Relaxed structures from a DFT study of these cases:
- cleavage on the (001) plane of Ga2O3 (C2/m); β-gallia-type structure, axes b < c < a, β = 104°
- the (001) surface of Ga2O3 (C2/m); β-gallia-type structure, axes b < c < a, β = 104°, cut between atomic planes 0.71 Å apart, with O outermost on both sides

They can include metastable forms, forms that only their symmetry keeps from distorting, and reference structures, such as a clean host or a free molecule. Many lattices were held, and may come from another functional. Learned potentials proposed many of the starting structures, and made any amorphous part.

A slab (12 Ga and 18 O atoms), relaxed in r2SCAN with the first 8 atoms held:
30
Lattice="3.045 0 0 1.5225 6.1367 0 0 0 31.2" pbc="T T F"
O 3.045 0.041 13.636
Ga 1.522 4.284 14.327
O 1.522 2.371 14.657
Ga 3.045 1.376 14.946
O 3.045 4.641 15.486
O 3.045 0.905 16.721
Ga 3.045 4.17 17.262
O 1.522 3.175 17.55
O 3.045 4.897 8.41
O 1.522 1.484 8.679
Ga 3.045 0.431 9.052
Ga 1.522 3.68 9.08
O 3.045 3.184 10.122
O 1.522 5.838 10.867
Ga 3.045 2.648 11.822
O 1.522 1.713 12.058
Ga 3.045 5.958 12.122
O 3.045 4.141 12.919
Ga 1.522 1.24 17.868
O 3.045 5.514 18.591
O 3.045 1.416 19.263
Ga 1.522 5.717 20.04
O 1.522 3.818 20.264
Ga 3.045 2.827 20.464
O 3.045 5.943 21.254
O 3.045 2.21 22.152
Ga 3.045 5.913 23.125
Ga 1.522 2.811 23.269
O 3.045 4.159 23.686
O 1.522 1.183 24.178

A slab (12 Ga and 18 O atoms), relaxed in r2SCAN with the first 8 atoms held:
30
Lattice="3.045 0 0 1.5225 6.1367 0 0 0 28.7" pbc="T T F"
Ga 1.522 4.284 12.591
O 1.522 2.371 12.921
Ga 3.045 1.376 13.21
O 3.045 4.641 13.75
O 3.045 0.905 14.986
Ga 3.045 4.17 15.526
O 1.522 3.175 15.815
Ga 1.522 1.263 16.145
O 3.045 4.898 6.68
O 1.522 1.481 6.944
Ga 3.045 0.431 7.309
Ga 1.522 3.686 7.357
O 3.045 3.178 8.39
O 1.522 5.819 9.119
Ga 3.045 2.629 10.088
O 1.522 1.691 10.321
Ga 3.045 5.935 10.37
O 3.045 4.12 11.182
O 3.045 0.007 11.882
O 3.045 5.518 16.857
O 3.045 1.427 17.531
Ga 1.522 5.72 18.3
O 1.522 3.822 18.533
Ga 3.045 2.834 18.738
O 3.045 5.949 19.518
O 3.045 2.21 20.421
Ga 3.045 5.92 21.392
Ga 1.522 2.814 21.534
O 3.045 4.164 21.947
O 1.522 1.189 22.445

A slab (12 Ga and 18 O atoms), relaxed in r2SCAN with the first 8 atoms held:
30
Lattice="3.045 0 0 1.5225 6.1367 0 0 0 28.7" pbc="T T F"
Ga 1.522 4.284 12.591
O 1.522 2.371 12.921
Ga 3.045 1.376 13.21
O 3.045 4.641 13.75
O 3.045 0.905 14.986
Ga 3.045 4.17 15.526
O 1.522 3.175 15.815
Ga 1.522 1.263 16.145
O 1.531 4.593 6.358
O 1.527 1.111 6.962
Ga 1.532 3.033 7.233
Ga 1.526 6.133 7.305
O 3.054 3.119 8.29
O 1.525 5.764 9.196
Ga 3.052 2.656 10.047
O 1.529 1.713 10.269
Ga 3.046 5.942 10.396
O 3.047 4.111 11.178
O 3.047 0.013 11.889
O 3.054 5.531 16.848
O 3.058 1.432 17.558
Ga 1.547 5.731 18.336
O 1.55 3.825 18.468
Ga 3.073 2.88 18.695
O 3.07 5.916 19.538
O 3.072 2.428 20.453
Ga 3.07 5.549 21.429
Ga 1.549 2.511 21.511
O 1.548 4.435 21.774
O 1.549 0.949 22.381
